Relaxed structures from a DFT study of gaseous BH2(OSiMe3); name: (trimethylsiloxy)borane

They can include metastable forms and fragments. An ion may have rearranged or come apart. Learned potentials proposed many of the starting structures.

The neutral form of BH2(OSiMe3) (1 B, 3 C, 11 H, 1 O and 1 Si atoms, singlet), relaxed in ωB97X-D3(BJ):
17
pbc="F F F"
B 0.028 1.281 -2.244
H -0.365 2.228 -2.876
H 0.781 0.475 -2.737
C -1.75 -0.707 0.696
Si -0.096 0.007 0.226
C 0.67 0.928 1.65
C 1.049 -1.322 -0.403
O -0.391 1.141 -0.974
H -2.216 -1.224 -0.158
H -2.438 0.085 1.031
H -1.643 -1.435 1.516
H 1.634 1.376 1.359
H 0.853 0.252 2.501
H 0.009 1.738 1.995
H 1.233 -2.063 0.393
H 2.022 -0.907 -0.71
H 0.62 -1.853 -1.266

The cation of BH2(OSiMe3) (1 B, 3 C, 11 H, 1 O and 1 Si atoms, charge +1, doublet), relaxed in ωB97X-D3(BJ):
17
pbc="F F F"
B -1.597 -0.392 2.142
H -2.055 -1.335 2.711
H -1.783 0.75 2.456
C -0.652 -0.621 -1.835
Si 0.139 -0.335 -0.207
C 1.911 -0.718 0.062
C 0.111 1.83 -0.057
O -0.804 -0.626 1.052
H -0.721 -1.713 -1.985
H -1.669 -0.204 -1.882
H -0.043 -0.202 -2.65
H 2.022 -1.817 0.043
H 2.272 -0.355 1.035
H 2.534 -0.299 -0.743
H -0.963 2.022 -0.168
H 0.541 1.965 0.943
H 0.756 2.05 -0.918

The neutral form of BH(OSiMe3) (1 B, 3 C, 10 H, 1 O and 1 Si atoms, doublet), relaxed in ωB97X-D3(BJ):
16
pbc="F F F"
B 2.039 0.264 -1.745
H 2.648 -0.063 -2.739
C -0.765 1.649 -0.155
Si -0.071 -0.072 -0.012
C -1.406 -1.361 -0.126
C 0.946 -0.271 1.533
O 0.933 -0.349 -1.345
H -1.326 1.774 -1.094
H -1.45 1.861 0.681
H 0.042 2.398 -0.134
H -0.98 -2.375 -0.087
H -2.117 -1.258 0.71
H -1.97 -1.263 -1.067
H 1.762 0.468 1.561
H 0.322 -0.126 2.43
H 1.392 -1.277 1.588

The cation of BH(OSiMe3) (1 B, 3 C, 10 H, 1 O and 1 Si atoms, charge +1, singlet), relaxed in ωB97X-D3(BJ):
16
pbc="F F F"
B 2.324 0.996 -1.253
H 3.291 1.416 -1.772
C -1.497 0.388 -1.106
Si -0.197 -0.086 0.106
C 0.185 -1.881 0.224
C -0.186 0.851 1.689
O 1.327 0.562 -0.717
H -1.556 1.479 -1.242
H -1.343 -0.091 -2.085
H -2.476 0.051 -0.723
H 0.324 -2.339 -0.767
H -0.665 -2.392 0.707
H 1.078 -2.073 0.839
H 0.71 0.633 2.291
H -1.064 0.548 2.284
H -0.256 1.937 1.526

The anion of BH(OSiMe3) (1 B, 3 C, 10 H, 1 O and 1 Si atoms, charge -1, singlet), relaxed in ωB97X-D3(BJ):
16
pbc="F F F"
B 1.83 0.033 -1.333
H 2.088 1.063 -2.016
C -1.081 1.499 -0.323
Si 0.141 0.043 -0.137
C -0.902 -1.525 -0.395
C 0.59 0.021 1.713
O 2.555 -1.033 -1.313
H -1.475 1.549 -1.353
H -1.94 1.414 0.367
H -0.575 2.459 -0.119
H -0.25 -2.41 -0.306
H -1.721 -1.613 0.342
H -1.344 -1.542 -1.406
H 1.111 0.95 2.005
H -0.301 -0.09 2.358
H 1.275 -0.819 1.915
